Relaxed structures: Fm-3m Al(100) on R-3m AgScO2(01-12)

5 cells of Al(100) on 2 of AgScO2(01-12), with [031] along [2-1-10]; the film is strained by +2.7% and +1.7% in the plane and −2.2% along its normal. The learned potential PET-MAD placed the film on the substrate, for up to three pairs of terminations. DFT then relaxed up to 6 Å on each side of the interface, with the rest of the substrate held and the rest of the film rigid, and the same atoms of each slab alone.

The interface (Ag14Al30O28Sc14), relaxed in r2SCAN+rVV10:
86
Lattice="6.3988 0 0 0 6.4604 0 0 0 43.2" pbc="T T F"
O 3.198 3.623 7.116
O 6.398 3.623 7.116
Ag 3.199 1.649 7.695
Ag 6.398 1.649 7.695
Sc 1.601 4.682 7.705
Sc 4.8 4.682 7.705
O 0 6.079 8.141
O 3.2 6.079 8.141
O 1.6 4.469 9.719
O 4.8 4.469 9.719
Sc 0 5.757 10.225
Sc 3.199 5.757 10.225
Ag 1.601 2.486 10.301
Ag 4.8 2.486 10.301
O 1.601 0.5 10.836
O 4.8 0.5 10.836
O 0 5.272 12.295
O 3.199 5.272 12.295
Sc 1.6 0.061 12.886
Sc 4.799 0.061 12.886
Ag 0 3.292 12.886
Ag 3.199 3.292 12.886
O 0 1.311 13.477
O 3.199 1.311 13.477
O 1.6 6.064 14.95
O 4.799 6.064 14.95
Sc 0 0.854 15.541
Sc 3.199 0.854 15.541
Ag 1.6 4.084 15.541
Ag 4.799 4.084 15.541
O 1.6 2.103 16.132
O 4.799 2.103 16.132
O 0 0.396 17.605
O 3.199 0.396 17.605
Sc 1.6 1.646 18.196
Sc 4.799 1.646 18.196
Ag 0 4.876 18.196
Ag 3.199 4.876 18.196
O 0 2.896 18.787
O 3.199 2.896 18.787
O 1.592 1.178 20.238
O 4.801 1.17 20.244
Sc 3.2 2.394 20.84
Sc 6.391 2.417 20.841
Ag 1.6 5.651 20.884
Ag 4.789 5.651 20.95
O 1.602 3.662 21.543
O 4.787 3.643 21.575
O 3.176 1.803 22.808
O 0.006 1.861 22.807
Sc 1.626 2.949 23.457
Sc 4.76 2.898 23.507
Ag 3.597 6.38 24.282
Ag 0.008 0.387 24.464
O 3.179 3.879 24.483
O 6.381 3.635 24.853
Al 5.844 4.982 26.053
Al 1.846 0.068 26.287
Al 0.474 2.49 26.276
Al 3.135 3.825 26.262
Al 4.444 1.173 26.369
Al 1.218 4.474 28.127
Al 6.334 0.553 28.23
Al 2.486 1.896 28.188
Al 5.07 3.201 28.158
Al 3.818 5.721 28.158
Al 4.412 1.232 30.121
Al 0.581 2.527 30.107
Al 3.141 3.815 30.095
Al 5.71 5.089 30.12
Al 1.893 6.386 30.124
Al 6.348 0.583 32.056
Al 2.509 1.875 32.056
Al 5.068 3.167 32.056
Al 1.229 4.459 32.056
Al 3.789 5.751 32.056
Al 4.427 1.227 34.033
Al 0.588 2.519 34.033
Al 3.148 3.812 34.033
Al 5.707 5.104 34.033
Al 1.868 6.396 34.033
Al 6.347 0.58 36.027
Al 2.508 1.873 36.027
Al 5.067 3.165 36.027
Al 1.228 4.457 36.027
Al 3.787 5.749 36.027

The strained slab of Fm-3m Al(100) alone (Al30), relaxed in r2SCAN+rVV10:
30
Lattice="6.3988 0 0 0 6.4604 0 0 0 23.04" pbc="T T F"
Al 4.41 1.225 6.56
Al 0.569 2.517 6.559
Al 3.131 3.81 6.558
Al 5.69 5.101 6.558
Al 1.85 6.395 6.558
Al 6.329 0.58 8.552
Al 2.49 1.873 8.552
Al 5.049 3.164 8.552
Al 1.21 4.456 8.552
Al 3.77 5.748 8.552
Al 4.411 1.228 10.525
Al 0.572 2.52 10.525
Al 3.131 3.812 10.525
Al 5.691 5.104 10.524
Al 1.851 6.396 10.525
Al 6.331 0.583 12.511
Al 2.491 1.875 12.511
Al 5.051 3.167 12.511
Al 1.212 4.459 12.511
Al 3.771 5.751 12.511
Al 4.41 1.228 14.487
Al 0.571 2.52 14.487
Al 3.13 3.812 14.487
Al 5.69 5.104 14.487
Al 1.851 6.396 14.487
Al 6.329 0.581 16.482
Al 2.49 1.873 16.482
Al 5.05 3.165 16.482
Al 1.21 4.457 16.482
Al 3.77 5.749 16.482
